Relaxed structures from a DFT study of gaseous YFCl2; name: dichlorofluoroyttrium

They can include metastable forms and fragments. An ion may have rearranged or come apart. Learned potentials proposed many of the starting structures.

The neutral form of YFCl2 (2 Cl, 1 F and 1 Y atoms, singlet), relaxed in ωB97X-D3(BJ):
4
pbc="F F F"
Y -0.016 -0.01 -0.093
F -0.424 -0.131 -2.025
Cl 1.727 1.543 0.647
Cl -1.286 -1.401 1.471

The cation of YFCl2 (2 Cl, 1 F and 1 Y atoms, charge +1, doublet), relaxed in ωB97X-D3(BJ):
4
pbc="F F F"
Y -0.42 0.558 -0.589
F -0.171 -0.596 -2.097
Cl 1.443 0.617 1.085
Cl -0.852 -0.578 1.601

The anion of YFCl2 (2 Cl, 1 F and 1 Y atoms, charge -1, doublet), relaxed in ωB97X-D3(BJ):
4
pbc="F F F"
Y -0.457 0.21 0.115
F -0.754 0.202 -1.883
Cl 1.455 1.725 0.759
Cl -0.243 -2.137 1.01

The neutral form of YFCl (1 Cl, 1 F and 1 Y atoms, doublet), relaxed in ωB97X-D3(BJ):
3
pbc="F F F"
Y 0.183 0.63 0.315
F -1.661 0.179 0.84
Cl 1.478 -0.809 -1.155

The cation of YFCl (1 Cl, 1 F and 1 Y atoms, charge +1, singlet), relaxed in ωB97X-D3(BJ):
3
pbc="F F F"
Y 0.169 0.683 0.326
F -1.575 0.035 0.762
Cl 1.405 -0.718 -1.089

The anion of YFCl (1 Cl, 1 F and 1 Y atoms, charge -1, singlet), relaxed in ωB97X-D3(BJ):
3
pbc="F F F"
Y 0.17 0.668 0.316
F -1.698 0.158 0.858
Cl 1.528 -0.826 -1.174
